Relaxed structures: MgCd3Te4

In MgCd3Te4, one Cd atom in 12 (site 1 of 2) was replaced by Cu or Zn. All runs used one cell of 32 atoms, in which the atoms and the lattice relaxed.

MgCd3Te4 (Amm2), relaxed in GAM (VASP):
{"group": "Amm2", "cell": {"a": 4.755, "b": 9.5, "c": 13.42}, "sites": [["Cd", "2a", 0, 0, 0.4982], ["Cd", "4e", 0.5, 0.2486, 0.2492], ["Mg", "2a", 0, 0, 0.0001], ["Te", "2b", 0.5, 0, 0.1196], ["Te", "2b", 0.5, 0, 0.624], ["Te", "4d", 0, 0.2453, 0.8764]]}

MgCd3Te4 (Amm2), relaxed in r2SCAN+D4 (our DFT code):
{"group": "Amm2", "cell": {"a": 4.607, "b": 9.202, "c": 12.999}, "sites": [["Cd", "2a", 0, 0, 0.4983], ["Cd", "4e", 0.5, 0.2488, 0.2492], ["Mg", "2a", 0, 0, 0.0001], ["Te", "2b", 0.5, 0, 0.1213], ["Te", "2b", 0.5, 0, 0.624], ["Te", "4d", 0, 0.2469, 0.8754]]}

MgCd3Te4 (Amm2), relaxed in LC-ωPBE (our DFT code):
{"group": "Amm2", "cell": {"a": 4.553, "b": 9.104, "c": 12.88}, "sites": [["Cd", "2a", 0, 0, 0.4987], ["Cd", "4e", 0.5, 0.2493, 0.2492], ["Mg", "2a", 0, 0, 0.9997], ["Te", "2b", 0.5, 0, 0.1226], ["Te", "2b", 0.5, 0, 0.624], ["Te", "4d", 0, 0.2483, 0.8748]]}

MgCd3Te4 (Amm2), relaxed in WC (SIESTA):
{"group": "Amm2", "cell": {"a": 4.601, "b": 9.187, "c": 12.972}, "sites": [["Cd", "2a", 0, 0, 0.4985], ["Cd", "4e", 0.5, 0.2493, 0.2492], ["Mg", "2a", 0, 0, 0.0001], ["Te", "2b", 0.5, 0, 0.1228], ["Te", "2b", 0.5, 0, 0.6239], ["Te", "4d", 0, 0.2483, 0.8747]]}

Cu substituting for Cd (site 1 of 2) in MgCd3Te4 (Amm2), 1 in 12, relaxed in r2SCAN (our DFT code):
{"group": "Cmm2", "cell": {"a": 9.113, "b": 18.396, "c": 13.036}, "sites": [["Cd", "2b", 0, 0.5, 0.4996], ["Cd", "4e", 0, 0.2525, 0.0024], ["Cd", "8f", 0.2435, 0.1237, 0.7472], ["Cd", "8f", 0.2472, 0.123, 0.2556], ["Cu", "2a", 0, 0, 0.5025], ["Mg", "2a", 0, 0, 0.0003], ["Mg", "2b", 0, 0.5, 0.0002], ["Mg", "4e", 0, 0.2472, 0.5018], ["Te", "4c", 0.25, 0.25, 0.3785], ["Te", "4c", 0.25, 0.25, 0.873], ["Te", "4d", 0.2317, 0, 0.3858], ["Te", "4d", 0.2498, 0, 0.877], ["Te", "4e", 0, 0.1174, 0.6134], ["Te", "4e", 0, 0.1244, 0.1237], ["Te", "4e", 0, 0.373, 0.6232], ["Te", "4e", 0, 0.3781, 0.1282]]}

Cu substituting for Cd (site 1 of 2) in MgCd3Te4 (Amm2), 1 in 12, relaxed in PBEsol (our DFT code):
{"group": "Cmm2", "cell": {"a": 9.024, "b": 18.241, "c": 12.914}, "sites": [["Cd", "2b", 0, 0.5, 0.4988], ["Cd", "4e", 0, 0.2526, 0.0023], ["Cd", "8f", 0.2432, 0.124, 0.7472], ["Cd", "8f", 0.2472, 0.1227, 0.2559], ["Cu", "2a", 0, 0, 0.5025], ["Mg", "2a", 0, 0, 0.0008], ["Mg", "2b", 0, 0.5, 0.0003], ["Mg", "4e", 0, 0.2473, 0.5024], ["Te", "4c", 0.25, 0.25, 0.3775], ["Te", "4c", 0.25, 0.25, 0.8728], ["Te", "4d", 0.2308, 0, 0.3861], ["Te", "4d", 0.2496, 0, 0.8757], ["Te", "4e", 0, 0.1164, 0.6133], ["Te", "4e", 0, 0.1251, 0.1242], ["Te", "4e", 0, 0.3738, 0.6236], ["Te", "4e", 0, 0.3776, 0.1288]]}

Cu substituting for Cd (site 1 of 2) in MgCd3Te4 (Amm2), 1 in 12, relaxed in GAM (VASP):
{"group": "Cmm2", "cell": {"a": 9.392, "b": 18.915, "c": 13.397}, "sites": [["Cd", "2b", 0, 0.5, 0.5011], ["Cd", "4e", 0, 0.2518, 0.0022], ["Cd", "8f", 0.2439, 0.1236, 0.7474], ["Cd", "8f", 0.2479, 0.1236, 0.2549], ["Cu", "2a", 0, 0, 0.5029], ["Mg", "2a", 0, 0, 0.0001], ["Mg", "2b", 0, 0.5, 0.9999], ["Mg", "4e", 0, 0.2472, 0.5015], ["Te", "4c", 0.25, 0.25, 0.3806], ["Te", "4c", 0.25, 0.25, 0.8734], ["Te", "4d", 0.2337, 0, 0.3845], ["Te", "4d", 0.2497, 0, 0.8792], ["Te", "4e", 0, 0.1191, 0.6137], ["Te", "4e", 0, 0.1232, 0.1232], ["Te", "4e", 0, 0.372, 0.6225], ["Te", "4e", 0, 0.3787, 0.1264]]}

Cu substituting for Cd (site 1 of 2) in MgCd3Te4 (Amm2), 1 in 12, relaxed in r2SCAN+D4 (our DFT code):
{"group": "Cmm2", "cell": {"a": 9.073, "b": 18.32, "c": 12.979}, "sites": [["Cd", "2b", 0, 0.5, 0.4994], ["Cd", "4e", 0, 0.2526, 0.0025], ["Cd", "8f", 0.2433, 0.1237, 0.7472], ["Cd", "8f", 0.2471, 0.123, 0.2556], ["Cu", "2a", 0, 0, 0.5026], ["Mg", "2a", 0, 0, 0.0003], ["Mg", "2b", 0, 0.5, 0.0002], ["Mg", "4e", 0, 0.2473, 0.5019], ["Te", "4c", 0.25, 0.25, 0.3786], ["Te", "4c", 0.25, 0.25, 0.8729], ["Te", "4d", 0.2315, 0, 0.3859], ["Te", "4d", 0.2498, 0, 0.8771], ["Te", "4e", 0, 0.1174, 0.6132], ["Te", "4e", 0, 0.1244, 0.1236], ["Te", "4e", 0, 0.373, 0.6232], ["Te", "4e", 0, 0.3782, 0.1283]]}

Cu substituting for Cd (site 1 of 2) in MgCd3Te4 (Amm2), 1 in 12, relaxed in HSE06 (our DFT code):
{"group": "Cmm2", "cell": {"a": 9.114, "b": 18.403, "c": 13.069}, "sites": [["Cd", "2b", 0, 0.5, 0.5], ["Cd", "4e", 0, 0.2521, 0.0019], ["Cd", "8f", 0.244, 0.1238, 0.7476], ["Cd", "8f", 0.2476, 0.1234, 0.2551], ["Cu", "2a", 0, 0, 0.5027], ["Mg", "2a", 0, 0, 0.0006], ["Mg", "2b", 0, 0.5, 0.0006], ["Mg", "4e", 0, 0.2472, 0.5021], ["Te", "4c", 0.25, 0.25, 0.3788], ["Te", "4c", 0.25, 0.25, 0.8732], ["Te", "4d", 0.2331, 0, 0.3844], ["Te", "4d", 0.2499, 0, 0.8772], ["Te", "4e", 0, 0.118, 0.6146], ["Te", "4e", 0, 0.1243, 0.1239], ["Te", "4e", 0, 0.3731, 0.623], ["Te", "4e", 0, 0.3778, 0.1277]]}

Cu substituting for Cd (site 1 of 2) in MgCd3Te4 (Amm2), 1 in 12, relaxed in WC (SIESTA):
{"group": "Cmm2", "cell": {"a": 9.061, "b": 18.314, "c": 12.958}, "sites": [["Cd", "2b", 0, 0.5, 0.4983], ["Cd", "4e", 0, 0.2527, 0.0023], ["Cd", "8f", 0.2432, 0.1241, 0.7473], ["Cd", "8f", 0.2472, 0.1227, 0.2557], ["Cu", "2a", 0, 0, 0.5033], ["Mg", "2a", 0, 0, 0.0008], ["Mg", "2b", 0, 0.5, 0.0002], ["Mg", "4e", 0, 0.2478, 0.5025], ["Te", "4c", 0.25, 0.25, 0.3771], ["Te", "4c", 0.25, 0.25, 0.873], ["Te", "4d", 0.2321, 0, 0.3855], ["Te", "4d", 0.2495, 0, 0.8754], ["Te", "4e", 0, 0.1172, 0.6139], ["Te", "4e", 0, 0.1252, 0.1242], ["Te", "4e", 0, 0.3742, 0.624], ["Te", "4e", 0, 0.3776, 0.1289]]}

Zn substituting for Cd (site 1 of 2) in MgCd3Te4 (Amm2), 1 in 12, relaxed in r2SCAN (our DFT code):
{"group": "Cmm2", "cell": {"a": 9.211, "b": 18.407, "c": 12.994}, "sites": [["Cd", "2b", 0, 0.5, 0.5012], ["Cd", "4e", 0, 0.252, 0.0014], ["Cd", "8f", 0.2473, 0.1236, 0.7483], ["Cd", "8f", 0.2475, 0.1241, 0.2534], ["Mg", "2a", 0, 0, 0.9999], ["Mg", "2b", 0, 0.5, 0.0007], ["Mg", "4e", 0, 0.2478, 0.5002], ["Te", "4c", 0.25, 0.25, 0.379], ["Te", "4c", 0.25, 0.25, 0.8736], ["Te", "4d", 0.2385, 0, 0.3834], ["Te", "4d", 0.2498, 0.5, 0.8785], ["Te", "4e", 0, 0.1195, 0.6176], ["Te", "4e", 0, 0.1242, 0.1238], ["Te", "4e", 0, 0.3724, 0.6238], ["Te", "4e", 0, 0.3776, 0.1279], ["Zn", "2a", 0, 0, 0.5013]]}

Zn substituting for Cd (site 1 of 2) in MgCd3Te4 (Amm2), 1 in 12, relaxed in PBEsol (our DFT code):
{"group": "Cmm2", "cell": {"a": 9.132, "b": 18.252, "c": 12.873}, "sites": [["Cd", "2b", 0, 0.5, 0.501], ["Cd", "4e", 0, 0.2521, 0.0012], ["Cd", "8f", 0.2473, 0.1238, 0.7483], ["Cd", "8f", 0.2475, 0.124, 0.2534], ["Mg", "2a", 0, 0, 0.0001], ["Mg", "2b", 0, 0.5, 0.0007], ["Mg", "4e", 0, 0.2478, 0.5004], ["Te", "4c", 0.25, 0.25, 0.378], ["Te", "4c", 0.25, 0.25, 0.8737], ["Te", "4d", 0.2388, 0, 0.3832], ["Te", "4d", 0.2498, 0.5, 0.8774], ["Te", "4e", 0, 0.1191, 0.6182], ["Te", "4e", 0, 0.1248, 0.1243], ["Te", "4e", 0, 0.373, 0.6244], ["Te", "4e", 0, 0.3771, 0.1284], ["Zn", "2a", 0, 0, 0.5011]]}

Zn substituting for Cd (site 1 of 2) in MgCd3Te4 (Amm2), 1 in 12, relaxed in GAM (VASP):
{"group": "Cmm2", "cell": {"a": 9.47, "b": 18.918, "c": 13.363}, "sites": [["Cd", "2b", 0, 0.5, 0.5018], ["Cd", "4e", 0, 0.2515, 0.0015], ["Cd", "8f", 0.2478, 0.1244, 0.2532], ["Cd", "8f", 0.2479, 0.1234, 0.7485], ["Mg", "2a", 0, 0, 0.9998], ["Mg", "2b", 0, 0.5, 0.0006], ["Mg", "4e", 0, 0.2477, 0.4999], ["Te", "4c", 0.25, 0.25, 0.3808], ["Te", "4c", 0.25, 0.25, 0.8738], ["Te", "4d", 0.2391, 0, 0.383], ["Te", "4d", 0.2498, 0.5, 0.8804], ["Te", "4e", 0, 0.1206, 0.6172], ["Te", "4e", 0, 0.1231, 0.1232], ["Te", "4e", 0, 0.3714, 0.6229], ["Te", "4e", 0, 0.3784, 0.1265], ["Zn", "2a", 0, 0, 0.5014]]}

Zn substituting for Cd (site 1 of 2) in MgCd3Te4 (Amm2), 1 in 12, relaxed in r2SCAN+D4 (our DFT code):
{"group": "Cmm2", "cell": {"a": 9.172, "b": 18.33, "c": 12.938}, "sites": [["Cd", "2b", 0, 0.5, 0.5012], ["Cd", "4e", 0, 0.2521, 0.0014], ["Cd", "8f", 0.2472, 0.1235, 0.7482], ["Cd", "8f", 0.2474, 0.1241, 0.2534], ["Mg", "2a", 0, 0, 0.9999], ["Mg", "2b", 0, 0.5, 0.0006], ["Mg", "4e", 0, 0.2478, 0.5002], ["Te", "4c", 0.25, 0.25, 0.3791], ["Te", "4c", 0.25, 0.25, 0.8736], ["Te", "4d", 0.2385, 0, 0.3835], ["Te", "4d", 0.2497, 0.5, 0.8786], ["Te", "4e", 0, 0.1195, 0.6175], ["Te", "4e", 0, 0.1242, 0.1237], ["Te", "4e", 0, 0.3723, 0.6238], ["Te", "4e", 0, 0.3778, 0.128], ["Zn", "2a", 0, 0, 0.5013]]}

Zn substituting for Cd (site 1 of 2) in MgCd3Te4 (Amm2), 1 in 12, relaxed in HSE06 (our DFT code):
{"group": "Cmm2", "cell": {"a": 9.215, "b": 18.42, "c": 13.011}, "sites": [["Cd", "2b", 0, 0.5, 0.5012], ["Cd", "4e", 0, 0.2517, 0.0013], ["Cd", "8f", 0.2477, 0.1237, 0.7485], ["Cd", "8f", 0.2478, 0.1242, 0.2532], ["Mg", "2a", 0, 0, 0.0001], ["Mg", "2b", 0, 0.5, 0.0007], ["Mg", "4e", 0, 0.2479, 0.5003], ["Te", "4c", 0.25, 0.25, 0.379], ["Te", "4c", 0.25, 0.25, 0.8738], ["Te", "4d", 0.2394, 0, 0.3828], ["Te", "4d", 0.2498, 0.5, 0.8785], ["Te", "4e", 0, 0.12, 0.6182], ["Te", "4e", 0, 0.1241, 0.124], ["Te", "4e", 0, 0.3725, 0.6238], ["Te", "4e", 0, 0.3775, 0.1275], ["Zn", "2a", 0, 0, 0.5012]]}

Zn substituting for Cd (site 1 of 2) in MgCd3Te4 (Amm2), 1 in 12, relaxed in LC-ωPBE (our DFT code):
{"group": "Cmm2", "cell": {"a": 9.064, "b": 18.14, "c": 12.822}, "sites": [["Cd", "2b", 0, 0.5, 0.5008], ["Cd", "4e", 0, 0.2519, 0.0011], ["Cd", "8f", 0.2474, 0.1238, 0.7484], ["Cd", "8f", 0.2476, 0.124, 0.2534], ["Mg", "2a", 0, 0, 0.0003], ["Mg", "2b", 0, 0.5, 0.0009], ["Mg", "4e", 0, 0.2479, 0.5006], ["Te", "4c", 0.25, 0.25, 0.3778], ["Te", "4c", 0.25, 0.25, 0.8736], ["Te", "4d", 0.239, 0, 0.383], ["Te", "4d", 0.2498, 0.5, 0.8773], ["Te", "4e", 0, 0.1192, 0.6185], ["Te", "4e", 0, 0.1248, 0.1244], ["Te", "4e", 0, 0.3731, 0.6243], ["Te", "4e", 0, 0.377, 0.1283], ["Zn", "2a", 0, 0, 0.5011]]}

Zn substituting for Cd (site 1 of 2) in MgCd3Te4 (Amm2), 1 in 12, relaxed in WC (SIESTA):
{"group": "Cmm2", "cell": {"a": 9.169, "b": 18.319, "c": 12.913}, "sites": [["Cd", "2b", 0, 0.5, 0.5008], ["Cd", "4e", 0, 0.2521, 0.0012], ["Cd", "8f", 0.2474, 0.1239, 0.7486], ["Cd", "8f", 0.2478, 0.124, 0.253], ["Mg", "2a", 0, 0, 0.0003], ["Mg", "2b", 0, 0.5, 0.0003], ["Mg", "4e", 0, 0.2481, 0.5005], ["Te", "4c", 0.25, 0.25, 0.3777], ["Te", "4c", 0.25, 0.25, 0.8739], ["Te", "4d", 0.2397, 0, 0.3828], ["Te", "4d", 0.25, 0, 0.8772], ["Te", "4e", 0, 0.1195, 0.6189], ["Te", "4e", 0, 0.125, 0.1244], ["Te", "4e", 0, 0.3733, 0.6247], ["Te", "4e", 0, 0.377, 0.1283], ["Zn", "2a", 0, 0, 0.5011]]}
